Relaxed structures from a DFT study of these cases:
- N on Si's site with added H near the interface of SiO2 on Si(001)
- N on Si's site near the interface of SiO2 on Si(001)

They can include metastable forms and reference structures, such as a clean host or a free molecule. Learned potentials proposed many of the starting structures, and made any amorphous part.

A periodic cell (H7NO86Si165, charge +1, net moment 1 μB), relaxed in r2SCAN:
259
Lattice="12.1738 0 0 0 12.1738 0 -0.3008 0.1299 29.8115" pbc="T T T"
O 0.964 8.338 0.007
O 5.973 6.087 0.104
Si 9.362 11.266 0.109
O 3.807 1.408 0.216
Si 2.46 8.962 0.402
Si 2.257 0.939 0.538
O 10.415 10.1 0.477
Si 4.484 5.566 0.635
Si 11.725 7.689 0.632
Si 7.117 10.583 0.627
Si 5.288 1.94 0.694
Si 11.905 3.926 0.729
Si 7.463 6.629 0.669
Si 9.558 3.297 0.89
O 9.884 0.314 1.02
Si 2.323 10.998 1.679
Si 3.519 7.355 1.822
Si 6.114 0.098 1.92
Si 1.111 2.452 1.948
Si 7.208 8.606 1.93
Si 10.906 9.447 1.922
Si 8.413 4.979 2.037
Si 12.099 5.882 1.986
Si 4.823 3.754 2.07
Si 9.661 1.41 2.218
Si 4.174 11.58 3.143
Si 5.329 8.027 3.236
Si 0.513 10.437 3.16
Si 2.917 3.162 3.309
Si 1.764 6.659 3.256
Si 9.039 9.116 3.335
Si 7.801 0.708 3.434
Si 6.643 4.3 3.413
Si 10.244 5.573 3.389
Si 11.576 1.807 3.452
Si 1.124 8.569 4.538
Si 3.545 1.244 4.554
Si 5.995 6.199 4.641
Si 4.755 9.823 4.624
Si 10.866 3.701 4.703
Si 2.362 4.938 4.719
Si 8.44 10.987 4.676
Si 12.123 12.131 4.719
Si 7.204 2.499 4.793
Si 9.649 7.363 4.762
Si 1.778 0.637 6.007
Si 5.327 1.851 6.02
Si 0.518 4.33 6.045
Si 4.202 5.55 6.033
Si 11.521 7.995 6.016
Si 2.931 9.178 5.965
Si 6.592 10.384 6.016
Si 9.052 3.1 6.096
Si 7.8 6.754 6.067
Si 10.259 11.596 6.051
Si 5.98 0.037 7.38
Si 9.676 1.268 7.421
Si 1.143 2.479 7.364
Si 4.779 3.701 7.375
Si 8.414 4.93 7.44
Si 12.095 6.159 7.389
Si 3.566 7.375 7.372
Si 7.2 8.573 7.419
Si 10.87 9.784 7.407
Si 2.36 10.996 7.364
Si 7.816 0.659 8.732
Si 2.964 3.095 8.724
Si 1.751 6.751 8.738
Si 0.522 10.445 8.726
Si 4.164 11.586 8.75
Si 11.509 1.916 8.77
Si 6.572 4.301 8.788
Si 10.272 5.546 8.76
Si 5.379 7.947 8.779
Si 9.043 9.168 8.771
Si 1.104 8.596 10.042
Si -0.074 0.088 10.112
Si 3.579 1.274 10.082
Si 7.244 2.48 10.114
Si 2.381 4.915 10.091
Si 9.623 7.323 10.138
Si 4.773 9.771 10.122
Si 8.418 11.013 10.096
Si 10.932 3.761 10.161
Si 5.943 6.118 10.188
Si 5.413 1.856 11.446
Si 11.473 8.005 11.425
Si 2.895 9.175 11.425
Si 10.241 11.668 11.434
Si 1.754 0.721 11.458
Si 9.08 3.122 11.465
Si 0.637 4.379 11.54
Si 7.806 6.689 11.519
Si 6.594 10.397 11.465
Si 4.091 5.503 11.592
Si 10.772 9.809 12.741
Si 2.325 11.017 12.734
Si 9.687 1.318 12.824
Si 0.111 6.308 12.834
Si 7.09 8.523 12.792
Si 6.014 12.228 12.835
Si 1.219 2.521 12.907
Si 4.848 3.633 12.873
Si 8.521 4.891 12.908
Si 3.294 7.375 12.889
N 1.592 7.047 13.887
Si 0.48 10.365 14.014
Si 8.93 9.186 14.099
Si 4.164 11.497 14.11
Si 7.858 0.731 14.183
Si 11.517 1.924 14.197
Si 10.476 5.56 14.173
Si 5.242 7.91 14.193
Si 3.126 2.882 14.301
Si 6.648 4.219 14.288
H 1.869 6.242 14.495
Si 1.138 8.428 15.206
Si 9.691 7.388 15.388
Si -0.081 12.179 15.411
Si 5.979 6.125 15.502
Si 8.399 11.04 15.462
Si 10.966 3.736 15.621
Si 4.824 9.764 15.554
Si 3.622 0.967 15.67
Si 7.186 2.377 15.767
Si 2.731 4.49 15.904
Si 7.947 6.593 16.659
Si 11.362 8.332 16.693
Si 2.863 9.164 16.661
Si 10.36 11.345 16.704
Si 6.477 10.92 16.809
Si 1.779 12.115 16.821
Si 8.926 3.566 16.891
Si 5.569 1.028 17.028
Si 0.717 4.143 16.989
O 10.979 9.867 17.049
O 8.312 5.07 17.134
O 2.121 10.54 17.136
Si 4.5 5.4 17.163
O 0.595 5.588 17.716
H 5.211 4.296 17.878
O 7.851 7.623 17.917
O 3.053 8.205 17.986
H 10.136 12.093 17.968
O 0.852 3.028 18.166
O 11.534 7.743 18.198
O 6.911 10.155 18.203
O 1.393 0.492 18.305
O 9.297 3.117 18.419
Si 4.171 7.213 18.65
Si 11.832 6.294 18.825
Si 7.022 8.663 18.834
O 5.512 8.09 18.919
O 10.457 5.467 18.977
Si 1.565 1.899 19.076
Si 4.593 1.327 19.216
O 3.169 2.159 19.211
Si 9.74 4.155 19.6
O 4.311 11.995 19.794
O 3.731 6.714 20.148
O 5.586 2.132 20.209
O 0.475 6.403 20.188
O 7.805 8.782 20.235
O 8.46 4.654 20.426
O 0.791 1.834 20.491
O 10.832 3.399 20.484
H 2.129 10.987 20.606
O 6.101 5.729 20.777
O 7.977 1.443 21.05
O 10.561 0.856 21.132
O 8.707 11.122 21.12
Si 3.461 11.372 21.063
Si 11.542 2.15 21.201
H 2.446 8.001 21.18
Si 4.733 6.346 21.399
Si 6.547 2.029 21.512
Si 7.308 4.932 21.507
Si 9.084 0.423 21.646
Si 8.112 9.682 21.553
Si 0.563 6.966 21.695
O 4.209 10.079 21.678
O 1.756 8.042 21.849
O 6.759 3.523 22.091
O 11.339 7.677 22.059
O 3.363 0.349 22.197
O 5.086 7.692 22.206
O 4.036 5.224 22.319
O 6.718 9.828 22.342
O 9.19 9.017 22.529
O 5.867 1.087 22.65
O 0.767 5.671 22.642
Si 5.235 9.252 22.605
O 11.776 2.617 22.729
O 7.801 5.845 22.75
Si 4.338 1.136 23.215
O 3.891 2.682 23.173
O 9.978 4.56 23.193
Si 10.401 8.238 23.235
O 9.002 0.528 23.259
Si 3.883 4.229 23.588
Si 11 3.493 23.852
Si 8.97 5.644 23.856
O 9.766 7.024 24.108
Si 1.069 5.301 24.18
O 11.285 9.158 24.236
O 4.964 9.423 24.198
O 2.462 4.517 24.286
O 11.274 0.226 24.464
Si 9.824 0.926 24.587
O 4.237 0.446 24.682
O 10.08 2.514 24.745
O -0.086 4.301 24.733
O 5.048 4.502 24.685
O 1.116 6.662 25.032
O 1.682 11.998 24.958
O 4.8 7.045 25.131
O 8.387 5.11 25.256
Si 5.424 8.5 25.456
O 7.052 8.495 25.601
Si 0.206 12.161 25.607
Si 11.171 9.385 25.847
Si 3.073 12.276 25.757
O 9.031 0.444 25.886
Si 4.944 5.614 25.861
O 9.576 9.433 26.099
O -0.253 10.757 26.313
Si 1.106 7.377 26.48
O 2.25 8.522 26.497
O 0.301 1.325 26.561
O 11.853 8.139 26.647
Si 8.06 9.267 26.619
O 2.898 1.396 26.726
Si 7.751 5.074 26.734
O 6.282 5.744 26.749
O 3.3 11.004 26.723
O 3.674 5.248 26.77
O 7.438 10.75 26.825
O 4.808 8.969 26.882
O 7.461 3.551 27.175
Si 3.312 9.479 27.249
Si 8.259 12.098 27.183
Si 1.546 1.933 27.451
O 1.742 3.553 27.614
O 1.379 6.211 27.592
O 7.252 1.036 27.764
Si 2.471 5.01 27.811
O 8.733 5.875 27.752
O 8.159 8.471 28.021
Si 7.276 2.522 28.398
O 9.316 11.744 28.356
Si 8.736 7.152 28.783
O 3.01 9.39 28.841
O 1.262 1.219 28.882
H -0.165 4.299 29.134
O 5.883 2.631 29.237
H 6.023 10.494 29.2
O 3.154 5.162 29.278
O 10.263 7.428 29.323
O 8.549 2.802 29.35

A periodic cell (H7NO86Si165, charge +1, net moment 1 μB), relaxed in r2SCAN:
259
Lattice="12.1738 0 0 0 12.1738 0 -0.3008 0.1299 29.8115" pbc="T T T"
O 0.984 8.313 0.009
O 5.989 6.058 0.11
Si 9.374 11.239 0.102
O 3.831 1.37 0.227
Si 2.48 8.939 0.403
Si 2.278 0.911 0.542
O 10.428 10.077 0.482
Si 4.498 5.541 0.637
Si 11.743 7.664 0.632
Si 7.13 10.551 0.628
Si 5.311 1.904 0.706
Si 11.923 3.894 0.741
Si 7.478 6.605 0.673
Si 9.574 3.269 0.896
O 9.887 0.29 1.014
Si 2.339 10.967 1.688
Si 3.533 7.327 1.829
Si 6.131 0.06 1.934
Si 7.218 8.576 1.938
Si 10.918 9.417 1.924
Si 1.128 2.415 1.958
Si 8.424 4.948 2.041
Si 12.112 5.855 1.99
Si 4.834 3.722 2.074
Si 9.672 1.377 2.221
Si 5.341 7.991 3.249
Si 0.528 10.397 3.167
Si 4.192 11.537 3.158
Si 2.934 3.12 3.322
Si 1.778 6.623 3.264
Si 9.053 9.078 3.34
Si 7.819 0.668 3.445
Si 6.654 4.264 3.422
Si 10.257 5.537 3.394
Si 11.592 1.761 3.456
Si 1.135 8.529 4.549
Si 3.558 1.198 4.571
Si 4.77 9.78 4.648
Si 10.881 3.658 4.7
Si 2.373 4.897 4.729
Si 6.004 6.16 4.654
Si 8.453 10.943 4.686
Si -0.041 12.084 4.729
Si 7.213 2.457 4.803
Si 9.658 7.324 4.77
Si 1.788 0.581 6.021
Si 5.341 1.796 6.039
Si 4.211 5.503 6.048
Si 11.529 7.951 6.027
Si 2.94 9.13 5.983
Si 6.614 10.342 6.041
Si 9.072 3.054 6.094
Si 0.525 4.284 6.053
Si 7.808 6.718 6.079
Si 10.271 11.538 6.063
Si 9.675 1.211 7.417
Si 1.141 2.424 7.366
Si 4.788 3.646 7.387
Si 8.436 4.886 7.432
Si -0.07 6.114 7.4
Si 3.576 7.326 7.39
Si 10.88 9.731 7.431
Si 2.362 10.938 7.39
Si 5.984 12.156 7.416
Si 7.226 8.533 7.451
Si 2.962 3.027 8.725
Si 7.829 0.614 8.755
Si 11.502 1.843 8.765
Si 6.605 4.246 8.773
Si 10.277 5.51 8.772
Si 1.758 6.696 8.756
Si 5.391 7.913 8.791
Si 9.073 9.114 8.824
Si 0.529 10.375 8.759
Si 4.161 11.514 8.789
Si 3.556 1.209 10.102
Si 7.249 2.441 10.134
Si 10.905 3.689 10.13
Si 2.385 4.845 10.088
Si 6.008 6.076 10.147
Si 1.117 8.528 10.091
Si 8.421 10.971 10.128
Si -0.088 12.197 10.126
Si 9.68 7.269 10.21
Si 4.752 9.695 10.186
Si 5.397 1.809 11.44
Si 1.737 0.605 11.485
Si 9.081 3.098 11.495
Si 0.61 4.231 11.486
Si 4.179 5.421 11.496
Si 7.821 6.665 11.548
Si 11.559 7.889 11.541
Si 2.882 9.044 11.527
Si 6.586 10.365 11.491
Si 10.245 11.604 11.475
Si 9.681 1.285 12.846
Si 4.863 3.61 12.837
Si 7.096 8.508 12.823
Si 10.775 9.732 12.791
Si 2.293 10.92 12.809
Si 5.967 12.201 12.84
Si 1.184 2.424 12.898
Si 0.208 6.063 12.889
Si 3.39 7.144 12.891
Si 8.536 4.887 12.954
N 1.889 6.371 13.915
Si 0.414 10.363 14.111
Si 7.801 0.75 14.154
Si 3.053 3.052 14.23
Si 5.233 7.926 14.204
Si 8.921 9.171 14.152
Si 4.092 11.578 14.153
Si 11.485 1.904 14.256
Si 6.62 4.232 14.294
Si 10.494 5.571 14.255
H 1.589 7.178 14.519
Si 2.396 5.067 15.298
Si 8.313 11.07 15.427
Si 5.964 6.155 15.512
Si 9.729 7.432 15.501
Si 12.007 12.146 15.498
Si 3.559 1.168 15.633
Si 4.695 9.789 15.57
Si 10.908 3.722 15.681
Si 7.139 2.382 15.757
Si 0.857 8.85 15.822
Si 7.93 6.589 16.677
Si 1.745 0.199 16.824
Si 0.667 4.484 16.84
Si 6.392 10.927 16.775
Si 10.147 11.505 16.791
Si 8.86 3.547 16.912
Si 4.128 5.717 16.875
Si 2.799 9.476 16.939
Si 5.51 1.059 17.002
O 8.244 5.053 17.146
Si 11.071 8.606 17.076
O 2.383 10.981 17.429
H 4.279 4.372 17.512
O 0.381 5.93 17.541
O 10.445 10.048 17.495
H 9.873 0.334 17.854
O 7.856 7.642 17.918
O 1.256 3.547 18.05
O 1.187 0.954 18.15
O 6.853 10.167 18.166
O 3.034 8.54 18.271
O 9.199 3.099 18.449
O 11.247 7.895 18.528
Si 4.09 7.353 18.656
Si 11.686 6.378 18.842
Si 7.014 8.687 18.816
O 10.385 5.438 18.898
O 5.526 8.058 18.912
Si 1.612 2.262 18.987
Si 4.611 1.367 19.212
O 3.217 2.236 19.226
Si 9.639 4.181 19.588
O 4.318 12.047 19.805
O 3.701 6.719 20.116
O 5.647 2.148 20.179
O 0.404 6.296 20.164
O 7.807 8.839 20.205
O 0.774 2.191 20.368
O 8.379 4.738 20.394
O 10.699 3.481 20.539
H 2.127 11.041 20.6
O 6.048 5.741 20.791
O 10.628 0.917 21.092
O 8.028 1.486 21.056
H 2.387 7.979 21.065
O 8.752 11.162 21.104
Si 3.459 11.421 21.062
Si 11.537 2.271 21.165
Si 4.689 6.38 21.389
Si 6.58 2.042 21.501
Si 7.261 4.961 21.518
Si 8.129 9.727 21.527
Si 9.151 0.463 21.62
Si 0.529 6.93 21.651
O 1.687 8.051 21.722
O 4.211 10.131 21.683
O 11.303 7.621 22.043
O 6.758 3.535 22.097
O 3.356 0.388 22.206
O 5.056 7.737 22.172
O 3.988 5.274 22.329
O 6.729 9.862 22.312
O 9.199 9.039 22.499
O 5.884 1.088 22.621
O 0.802 5.674 22.63
Si 5.244 9.29 22.588
O 11.789 2.68 22.708
O 7.767 5.863 22.763
O 9.07 0.547 23.235
Si 4.361 1.158 23.207
O 3.932 2.708 23.153
O 9.958 4.581 23.197
Si 10.388 8.234 23.214
Si 3.882 4.249 23.582
Si 11 3.527 23.846
Si 8.944 5.659 23.86
O 9.727 7.047 24.105
Si 1.086 5.311 24.173
O 11.294 9.144 24.207
O 4.997 9.441 24.188
O 2.457 4.488 24.291
O 11.326 0.247 24.446
Si 9.873 0.936 24.576
O 4.269 0.47 24.677
O 10.11 2.525 24.743
O -0.096 4.346 24.731
O 5.053 4.529 24.67
O 1.166 6.674 25.018
O 1.723 11.999 24.955
O 4.81 7.062 25.123
O 8.377 5.11 25.26
Si 5.446 8.513 25.446
O 7.073 8.491 25.597
Si 0.244 12.158 25.596
Si 11.192 9.376 25.819
Si 3.111 12.284 25.756
O 9.082 0.43 25.871
Si 4.951 5.631 25.855
O 9.6 9.424 26.088
O -0.228 10.748 26.28
Si 1.134 7.379 26.47
O 2.274 8.528 26.501
O 0.333 1.312 26.563
O 11.877 8.134 26.622
Si 8.086 9.26 26.612
O 2.93 1.4 26.73
Si 7.747 5.075 26.741
O 3.332 11.011 26.726
O 3.681 5.256 26.76
O 6.282 5.754 26.751
O 7.469 10.747 26.809
O 4.834 8.978 26.877
O 7.454 3.556 27.19
Si 8.298 12.09 27.166
Si 3.338 9.484 27.252
Si 1.574 1.927 27.454
O 1.758 3.549 27.615
O 1.392 6.21 27.584
O 7.292 1.033 27.74
Si 2.483 5.007 27.806
O 8.739 5.87 27.752
O 8.184 8.468 28.019
Si 7.298 2.507 28.399
O 9.339 11.722 28.352
Si 8.75 7.146 28.784
O 3.032 9.383 28.844
O 1.29 1.209 28.885
H -0.146 4.26 29.145
H 6.031 10.463 29.205
O 5.91 2.587 29.251
O 8.576 2.787 29.345
O 3.169 5.153 29.272
O 10.28 7.409 29.323

A periodic cell (H7NO86Si165, charge +1, net moment 1 μB), relaxed in r2SCAN:
259
Lattice="12.1738 0 0 0 12.1738 0 -0.3008 0.1299 29.8115" pbc="T T T"
O 0.973 8.33 0.011
O 5.982 6.073 0.113
Si 9.365 11.258 0.105
O 3.82 1.39 0.226
Si 2.469 8.952 0.408
Si 2.268 0.928 0.544
O 10.419 10.095 0.482
Si 4.494 5.552 0.645
Si 11.731 7.683 0.637
Si 7.121 10.57 0.63
Si 5.301 1.922 0.706
Si 11.912 3.912 0.741
Si 7.471 6.618 0.678
Si 9.565 3.286 0.9
O 9.877 0.307 1.02
Si 2.329 10.984 1.688
Si 3.524 7.341 1.829
Si 6.121 0.079 1.935
Si 7.212 8.593 1.938
Si 10.909 9.439 1.926
Si 1.117 2.434 1.958
Si 8.416 4.964 2.047
Si 12.101 5.873 1.991
Si 4.828 3.737 2.08
Si 9.662 1.396 2.226
Si 5.332 8.009 3.247
Si 0.517 10.421 3.169
Si 4.18 11.56 3.158
Si 2.922 3.14 3.322
Si 1.767 6.643 3.264
Si 9.044 9.101 3.343
Si 7.808 0.689 3.448
Si 6.645 4.281 3.427
Si 10.248 5.557 3.397
Si 11.581 1.785 3.461
Si 1.124 8.551 4.548
Si 3.544 1.22 4.572
Si 4.758 9.801 4.641
Si 10.87 3.681 4.708
Si 2.361 4.918 4.728
Si 5.993 6.18 4.654
Si 8.445 10.967 4.692
Si 12.125 12.11 4.733
Si 7.2 2.476 4.809
Si 9.65 7.346 4.77
Si 1.777 0.61 6.029
Si 5.324 1.822 6.042
Si 4.197 5.528 6.046
Si 11.521 7.974 6.028
Si 2.929 9.156 5.979
Si 6.599 10.361 6.034
Si 9.057 3.078 6.101
Si 0.518 4.309 6.057
Si 7.799 6.737 6.076
Si 10.265 11.569 6.071
Si 9.673 1.245 7.43
Si 1.137 2.457 7.379
Si 4.769 3.675 7.389
Si 8.417 4.909 7.439
Si 12.095 6.139 7.403
Si 3.561 7.352 7.386
Si 7.209 8.552 7.44
Si 10.874 9.755 7.431
Si 2.351 10.963 7.389
Si 5.969 12.175 7.406
Si 7.812 0.635 8.74
Si 2.953 3.07 8.747
Si 11.501 1.892 8.784
Si 6.577 4.279 8.779
Si 10.266 5.528 8.769
Si 1.749 6.727 8.759
Si 5.377 7.932 8.785
Si 9.055 9.135 8.806
Si 0.523 10.399 8.764
Si 4.15 11.539 8.785
Si -0.09 0.057 10.122
Si 3.558 1.236 10.101
Si 7.23 2.461 10.112
Si 2.372 4.894 10.114
Si 1.104 8.551 10.1
Si 8.409 10.991 10.106
Si 10.917 3.744 10.167
Si 5.961 6.102 10.167
Si 9.655 7.29 10.185
Si 4.742 9.714 10.173
Si 5.398 1.837 11.447
Si 10.229 11.638 11.448
Si 1.734 0.658 11.479
Si 9.055 3.113 11.466
Si 7.802 6.677 11.525
Si 11.515 7.916 11.519
Si 2.889 9.06 11.524
Si 6.579 10.383 11.472
Si 0.608 4.356 11.55
Si 4.132 5.483 11.562
Si 10.774 9.772 12.748
Si 9.661 1.305 12.814
Si 4.828 3.627 12.849
Si 7.102 8.526 12.796
Si 2.31 10.952 12.766
Si 5.996 12.22 12.834
Si 1.19 2.491 12.879
Si 8.479 4.876 12.918
Si 0.178 6.218 12.992
Si 3.325 7.214 12.995
Si 0.471 10.282 14.048
N 1.807 6.609 14.102
Si 8.928 9.186 14.115
Si 4.113 11.601 14.122
Si 7.831 0.739 14.178
Si 11.484 1.918 14.18
Si 10.427 5.543 14.183
Si 5.264 7.926 14.195
Si 3.03 3.087 14.261
Si 6.595 4.233 14.29
Si 0.811 8.122 15.054
Si 2.365 5.153 15.303
Si 9.652 7.376 15.408
Si -0.121 12.16 15.371
Si 5.946 6.148 15.527
Si 4.857 9.843 15.513
Si 8.391 11.058 15.461
Si 3.569 1.14 15.645
Si 10.886 3.718 15.619
Si 7.143 2.389 15.754
H 2.22 8.402 15.888
Si 1.735 0.075 16.748
Si 7.911 6.585 16.681
Si 10.335 11.379 16.713
Si 0.682 4.346 16.782
Si 11.266 8.351 16.787
Si 6.479 10.959 16.814
Si 8.869 3.554 16.894
Si 4.116 5.67 16.889
Si 3.036 9.395 16.865
Si 5.53 1.062 17.011
O 10.908 9.894 17.109
O 2.09 10.662 17.081
O 8.261 5.059 17.155
H 4.3 4.323 17.51
O 0.507 5.678 17.686
O 1.224 3.202 17.823
O 7.881 7.648 17.917
H 10.114 12.169 17.952
O 1.355 0.64 18.228
O 3.088 8.496 18.213
O 6.862 10.158 18.204
O 11.451 7.796 18.302
O 9.24 3.108 18.425
Si 4.125 7.291 18.662
Si 11.754 6.311 18.845
Si 7.03 8.668 18.832
Si 1.62 2.074 18.924
O 10.379 5.484 18.939
O 5.546 8.027 18.917
Si 4.611 1.342 19.212
O 3.212 2.2 19.222
Si 9.651 4.187 19.578
O 4.304 12.009 19.778
O 3.706 6.715 20.134
O 5.628 2.119 20.2
O 0.413 6.341 20.2
O 7.818 8.805 20.227
O 0.74 2.103 20.28
O 8.374 4.701 20.387
O 10.722 3.477 20.512
H 2.122 11.021 20.608
O 6.054 5.733 20.798
O 10.607 0.902 21.077
O 8.015 1.469 21.061
Si 11.534 2.243 21.125
H 2.405 7.996 21.121
O 8.744 11.142 21.086
Si 3.457 11.405 21.059
Si 4.697 6.369 21.405
Si 6.572 2.029 21.514
Si 7.267 4.945 21.518
Si 8.127 9.714 21.539
Si 9.138 0.441 21.614
Si 0.536 6.956 21.689
O 4.207 10.116 21.683
O 1.706 8.064 21.779
O 6.753 3.524 22.101
O 11.312 7.656 22.065
O 3.366 0.386 22.188
O 5.063 7.728 22.184
O 3.994 5.263 22.338
O 6.723 9.859 22.314
O 9.194 9.048 22.531
O 5.884 1.082 22.643
Si 5.241 9.283 22.596
O 11.808 2.666 22.663
O 0.795 5.685 22.651
O 7.784 5.848 22.757
O 9.064 0.502 23.23
Si 4.356 1.15 23.212
O 3.923 2.7 23.166
O 9.98 4.582 23.18
Si 10.387 8.244 23.24
Si 3.883 4.242 23.595
Si 11.015 3.506 23.809
Si 8.961 5.647 23.856
O 9.734 7.04 24.112
Si 1.081 5.302 24.188
O 11.29 9.151 24.237
O 4.991 9.442 24.193
O 2.462 4.497 24.303
O 11.319 0.23 24.452
Si 9.864 0.918 24.565
O 4.255 0.456 24.676
O 10.104 2.509 24.69
O -0.086 4.304 24.717
O 5.055 4.523 24.681
O 1.135 6.658 25.045
O 1.711 11.992 24.962
O 4.809 7.062 25.122
O 8.391 5.098 25.255
Si 5.441 8.513 25.452
O 7.068 8.501 25.601
Si 0.234 12.158 25.607
Si 11.186 9.382 25.849
Si 3.099 12.279 25.761
O 9.07 0.443 25.869
Si 4.953 5.633 25.859
O 9.593 9.429 26.109
O -0.236 10.756 26.308
Si 1.124 7.378 26.49
O 2.267 8.525 26.501
O 0.325 1.321 26.561
O 11.87 8.139 26.65
Si 8.074 9.27 26.623
O 2.922 1.399 26.729
Si 7.756 5.082 26.736
O 6.291 5.764 26.742
O 3.324 11.008 26.73
O 3.684 5.265 26.77
O 7.46 10.76 26.812
O 4.825 8.975 26.881
O 7.455 3.567 27.192
Si 8.288 12.104 27.168
Si 3.329 9.482 27.256
Si 1.568 1.933 27.454
O 1.759 3.554 27.611
O 1.393 6.214 27.605
O 7.282 1.047 27.739
O 8.742 5.887 27.745
Si 2.486 5.011 27.815
O 8.163 8.478 28.029
Si 7.289 2.52 28.402
O 9.33 11.742 28.354
Si 8.741 7.156 28.787
O 3.022 9.386 28.846
O 1.281 1.219 28.884
H -0.157 4.279 29.144
O 5.899 2.603 29.248
H 6.021 10.483 29.206
O 3.17 5.15 29.281
O 10.269 7.428 29.325
O 8.565 2.798 29.351
